Relaxed structures: Fm-3m SrSe(100) on I-4 InPS4(100)

8 cells of SrSe(100) on 3 of InPS4(100), with [011] along [001]; the film is strained by +2.5% and −4.3% in the plane and +0.5% along its normal. The learned potential PET-MAD placed the film on the substrate, for up to three pairs of terminations. DFT then relaxed up to 6 Å on each side of the interface, with the rest of the substrate held and the rest of the film rigid, and the same atoms of each slab alone.

The interface (21 In, 21 P, 84 S, 48 Se and 48 Sr atoms), relaxed in r2SCAN+rVV10:
222
Lattice="0 9.0581 0 -16.9118 0 0 0 0 51.84" pbc="T T F"
S -13.118 7.943 6.803
S -7.481 7.943 6.803
S -1.844 7.943 6.803
S -15.571 5.667 6.957
S -9.934 5.667 6.957
S -4.297 5.667 6.957
P -14.326 6.724 7.96
P -8.688 6.724 7.96
P -3.051 6.724 7.96
In -11.73 8.206 8.805
In -6.093 8.206 8.805
In -0.456 8.206 8.805
S -12.838 5.721 9.116
S -7.201 5.721 9.116
S -1.564 5.721 9.116
S -15.096 7.907 9.515
S -9.459 7.907 9.515
S -3.822 7.907 9.515
S -15.843 3.353 9.618
S -10.206 3.353 9.618
S -4.569 3.353 9.618
S -12.679 1.205 9.877
S -7.042 1.205 9.877
S -1.405 1.205 9.877
P -11.285 2.244 10.958
P -5.648 2.244 10.958
P -0.011 2.244 10.958
In -14.094 4.534 10.961
In -8.457 4.534 10.961
In -2.82 4.534 10.961
S -15.581 1.145 12.034
S -9.944 1.145 12.034
S -4.306 1.145 12.034
S -12.365 3.345 12.314
S -6.728 3.345 12.314
S -1.091 3.345 12.314
S -13.002 7.874 12.435
S -7.365 7.874 12.435
S -1.728 7.874 12.435
S -15.442 5.713 12.693
S -9.804 5.713 12.693
S -4.167 5.713 12.693
In -11.275 0 13.784
In -5.637 0 13.784
In 0 0 13.784
P -14.093 6.794 13.784
P -8.456 6.794 13.784
P -2.819 6.794 13.784
S -12.745 5.713 14.874
S -7.107 5.713 14.874
S -1.47 5.713 14.874
S -15.184 7.874 15.132
S -9.547 7.874 15.132
S -3.909 7.874 15.132
S -15.821 3.345 15.254
S -10.184 3.345 15.254
S -4.546 3.345 15.254
S -12.623 1.184 15.512
S -6.986 1.184 15.512
S -1.349 1.184 15.512
P -11.275 2.265 16.602
P -5.637 2.265 16.602
P 0 2.265 16.602
In -14.093 4.529 16.602
In -8.456 4.529 16.602
In -2.819 4.529 16.602
S -15.563 1.184 17.693
S -9.926 1.184 17.693
S -4.289 1.184 17.693
S -12.365 3.345 17.951
S -6.728 3.345 17.951
S -1.091 3.345 17.951
S -13.002 7.874 18.072
S -7.365 7.874 18.072
S -1.728 7.874 18.072
S -15.442 5.713 18.33
S -9.804 5.713 18.33
S -4.167 5.713 18.33
In -11.275 0 19.421
In -5.637 0 19.421
In 0 0 19.421
P -14.093 6.794 19.421
P -8.456 6.794 19.421
P -2.819 6.794 19.421
S -12.745 5.713 20.512
S -7.107 5.713 20.512
S -1.47 5.713 20.512
S -15.18 7.889 20.77
S -9.545 7.888 20.771
S -3.904 7.89 20.77
S -4.555 3.349 20.942
S -15.834 3.416 20.945
S -10.202 3.443 20.931
S -12.609 1.202 21.147
S -6.973 1.16 21.169
S -1.327 1.182 21.161
P -5.612 2.209 22.291
P -16.895 2.259 22.271
P -11.272 2.291 22.254
In -8.416 4.531 22.297
In -2.795 4.515 22.26
In -14.087 4.582 22.297
S -15.496 1.201 23.327
S -9.869 1.234 23.305
S -4.242 1.124 23.352
S -6.703 3.301 23.644
S -1.082 3.322 23.639
S -12.359 3.356 23.631
S -1.757 7.837 23.591
S -13.07 7.911 23.631
S -7.485 8.049 23.703
S -4.059 5.684 24.107
S -15.355 5.755 24.137
S -9.658 5.689 24.173
In -10.832 8.247 24.399
In -5.214 8.126 24.516
In -16.485 8.249 24.471
P -2.529 6.715 25.191
P -13.838 6.775 25.235
P -8.224 6.839 25.239
S -6.812 5.905 26.21
S -12.683 5.672 26.323
S -1.29 5.665 26.265
S -15.023 8.04 26.419
S -9.479 8.001 26.435
S -3.658 7.958 26.415
Se -0.134 8.773 29.24
Se -8.603 4.215 29.341
Se -4.362 4.231 29.284
Se -0.099 4.203 29.307
Sr -14.897 6.451 29.288
Sr -10.703 6.469 29.332
Sr -2.242 6.478 29.267
Se -12.777 8.756 29.279
Sr -14.909 1.95 29.402
Sr -6.476 2.005 29.447
Sr -2.243 1.982 29.393
Se -12.787 4.167 29.407
Sr -6.474 6.48 29.372
Se -8.553 8.77 29.41
Se -4.396 8.813 29.4
Sr -10.684 1.966 29.459
Sr -4.343 4.233 32.441
Sr -0.118 4.231 32.436
Se -14.92 6.49 32.429
Se -2.233 6.488 32.427
Sr -12.807 8.738 32.443
Sr -0.125 8.739 32.421
Se -14.924 1.943 32.468
Se -10.691 1.945 32.498
Se -6.465 1.968 32.493
Se -2.231 1.961 32.462
Sr -12.809 4.222 32.475
Sr -8.585 4.231 32.463
Se -10.695 6.488 32.453
Se -6.462 6.481 32.473
Sr -8.574 8.739 32.495
Sr -4.349 8.749 32.476
Sr -14.92 1.956 35.588
Sr -10.692 1.956 35.588
Sr -6.464 1.956 35.588
Sr -2.236 1.956 35.588
Se -12.806 4.221 35.588
Se -8.578 4.221 35.588
Se -4.35 4.221 35.588
Se -0.122 4.221 35.588
Sr -14.92 6.485 35.588
Sr -10.692 6.485 35.588
Sr -6.464 6.485 35.588
Sr -2.236 6.485 35.588
Se -12.806 8.75 35.588
Se -8.578 8.75 35.588
Se -4.35 8.75 35.588
Se -0.122 8.75 35.588
Se -14.92 1.956 38.728
Se -10.692 1.956 38.728
Se -6.464 1.956 38.728
Se -2.236 1.956 38.728
Sr -12.806 4.221 38.728
Sr -8.578 4.221 38.728
Sr -4.35 4.221 38.728
Sr -0.122 4.221 38.728
Se -14.92 6.485 38.728
Se -10.692 6.485 38.728
Se -6.464 6.485 38.728
Se -2.236 6.485 38.728
Sr -12.806 8.75 38.728
Sr -8.578 8.75 38.728
Sr -4.35 8.75 38.728
Sr -0.122 8.75 38.728
Se -12.804 4.225 41.842
Se -8.576 4.225 41.842
Se -4.349 4.225 41.842
Se -0.12 4.225 41.842
Se -12.804 8.754 41.842
Se -8.576 8.754 41.842
Se -4.349 8.754 41.842
Se -0.12 8.754 41.842
Sr -14.915 1.96 41.868
Sr -10.687 1.96 41.868
Sr -6.459 1.96 41.868
Sr -2.231 1.96 41.868
Sr -14.915 6.489 41.868
Sr -10.687 6.489 41.868
Sr -6.459 6.489 41.868
Sr -2.231 6.489 41.868
Sr -12.802 4.224 44.913
Sr -8.574 4.224 44.913
Sr -4.346 4.224 44.913
Sr -0.118 4.224 44.913
Sr -12.802 8.753 44.913
Sr -8.574 8.753 44.913
Sr -4.346 8.753 44.913
Sr -0.118 8.753 44.913
Se -14.916 1.96 44.997
Se -10.688 1.96 44.997
Se -6.46 1.96 44.997
Se -2.233 1.96 44.997
Se -14.916 6.489 44.997
Se -10.688 6.489 44.997
Se -6.46 6.489 44.997
Se -2.233 6.489 44.997

The strained slab of Fm-3m SrSe(100) alone (48 Se and 48 Sr atoms), relaxed in r2SCAN+rVV10:
96
Lattice="0 9.0581 0 -16.9118 0 0 0 0 28.8" pbc="T T F"
Sr -14.918 1.947 6.643
Sr -10.692 1.946 6.646
Sr -6.465 1.948 6.645
Sr -2.236 1.946 6.644
Se -12.806 4.212 6.562
Se -8.578 4.212 6.564
Se -4.351 4.212 6.563
Se -0.122 4.211 6.562
Sr -14.92 6.475 6.646
Sr -10.692 6.476 6.646
Sr -6.464 6.476 6.646
Sr -2.235 6.475 6.646
Se -12.807 8.74 6.563
Se -8.579 8.741 6.563
Se -4.351 8.741 6.561
Se -0.122 8.741 6.563
Se -14.924 1.947 9.715
Se -10.696 1.947 9.716
Se -6.468 1.947 9.715
Se -2.24 1.947 9.715
Sr -12.809 4.21 9.688
Sr -8.58 4.21 9.688
Sr -4.352 4.21 9.688
Sr -0.125 4.21 9.687
Se -14.924 6.476 9.718
Se -10.697 6.476 9.718
Se -6.468 6.477 9.717
Se -2.24 6.477 9.717
Sr -12.81 8.739 9.689
Sr -8.581 8.739 9.688
Sr -4.352 8.741 9.686
Sr -0.125 8.74 9.687
Sr -14.924 1.944 12.829
Sr -10.696 1.944 12.829
Sr -6.468 1.944 12.829
Sr -2.24 1.944 12.829
Se -12.81 4.208 12.829
Se -8.582 4.208 12.829
Se -4.354 4.208 12.829
Se -0.126 4.208 12.829
Sr -14.924 6.473 12.829
Sr -10.696 6.473 12.829
Sr -6.468 6.473 12.829
Sr -2.24 6.473 12.829
Se -12.81 8.738 12.829
Se -8.582 8.738 12.829
Se -4.354 8.738 12.829
Se -0.126 8.738 12.829
Se -14.924 1.944 15.969
Se -10.696 1.944 15.969
Se -6.468 1.944 15.969
Se -2.24 1.944 15.969
Sr -12.81 4.208 15.969
Sr -8.582 4.208 15.969
Sr -4.354 4.208 15.969
Sr -0.126 4.208 15.969
Se -14.924 6.473 15.969
Se -10.696 6.473 15.969
Se -6.468 6.473 15.969
Se -2.24 6.473 15.969
Sr -12.81 8.738 15.969
Sr -8.582 8.738 15.969
Sr -4.354 8.738 15.969
Sr -0.126 8.738 15.969
Sr -14.919 1.948 19.11
Sr -10.691 1.948 19.11
Sr -6.463 1.948 19.11
Sr -2.235 1.948 19.11
Se -12.809 4.213 19.084
Se -8.581 4.213 19.084
Se -4.353 4.213 19.084
Se -0.125 4.213 19.084
Sr -14.919 6.477 19.11
Sr -10.691 6.477 19.11
Sr -6.463 6.477 19.11
Sr -2.235 6.477 19.11
Se -12.809 8.742 19.084
Se -8.581 8.742 19.084
Se -4.353 8.742 19.084
Se -0.125 8.742 19.084
Se -14.92 1.948 22.239
Se -10.692 1.948 22.239
Se -6.465 1.948 22.239
Se -2.237 1.948 22.239
Sr -12.806 4.212 22.155
Sr -8.578 4.212 22.155
Sr -4.35 4.212 22.155
Sr -0.122 4.212 22.155
Se -14.92 6.477 22.239
Se -10.692 6.477 22.239
Se -6.465 6.477 22.239
Se -2.237 6.477 22.239
Sr -12.806 8.741 22.155
Sr -8.578 8.741 22.155
Sr -4.35 8.741 22.155
Sr -0.122 8.741 22.155
